Relaxed crystal structures

Mn2Pd (Cmcm), relaxed in r2SCAN:
{"group": "Cmcm", "cell": {"a": 3, "b": 4.678, "c": 12.745}, "sites": [["Mn", "8f", 0, 0.2263, 0.0848], ["Pd", "4c", 0, 0.5814, 0.25]]}

Mn2Pd (C2/m), relaxed in r2SCAN:
{"group": "C2/m", "cell": {"a": 8.632, "b": 3.833, "c": 5.561, "beta": 106.35}, "sites": [["Mn", "2a", 0, 0, 0], ["Mn", "2c", 0, 0, 0.5], ["Mn", "4i", 0.3386, 0, 0.1798], ["Pd", "4i", 0.3358, 0, 0.6841]]}

Mn2Pd (Cmcm), relaxed in r2SCAN:
{"group": "Cmcm", "cell": {"a": 3.535, "b": 12.464, "c": 4.028}, "sites": [["Pd", "4c", 0, 0.0911, 0.25], ["Mn", "4c", 0, 0.4241, 0.25], ["Mn", "4c", 0, 0.7583, 0.25]]}

Mn2Pd (Pmma), relaxed in r2SCAN:
{"group": "Pmma", "cell": {"a": 4.031, "b": 3.58, "c": 12.243}, "sites": [["Mn", "2e", 0.25, 0, 0.0864], ["Mn", "2f", 0.25, 0.5, 0.9208], ["Pd", "2e", 0.25, 0, 0.7547], ["Mn", "2f", 0.25, 0.5, 0.2543], ["Pd", "2e", 0.25, 0, 0.4189], ["Mn", "2f", 0.25, 0.5, 0.5857]]}

Mn2Pd (Cmcm), relaxed in r2SCAN:
{"group": "Cmcm", "cell": {"a": 3.583, "b": 12.269, "c": 8.064}, "sites": [["Pd", "4a", 0, 0, 0], ["Pd", "4c", 0, 0.1765, 0.25], ["Mn", "8f", 0, 0.3329, -0.0002], ["Mn", "4c", 0, 0.5109, 0.25], ["Mn", "4c", 0, 0.8437, 0.25]]}

Mn2Pd (Cmmm), relaxed in r2SCAN:
{"group": "Cmmm", "cell": {"a": 3.936, "b": 4.015, "c": 33.708}, "sites": [["Mn", "2a", 0, 0, 0], ["Mn", "2c", 0.5, 0, 0.5], ["Mn", "4k", 0, 0, 0.1091], ["Mn", "4k", 0, 0, 0.2183], ["Mn", "4k", 0, 0, 0.3275], ["Mn", "4k", 0, 0, 0.4424], ["Mn", "4l", 0, 0.5, 0.3856], ["Pd", "4l", 0, 0.5, 0.0545], ["Pd", "4l", 0, 0.5, 0.1636], ["Pd", "4l", 0, 0.5, 0.2729]]}
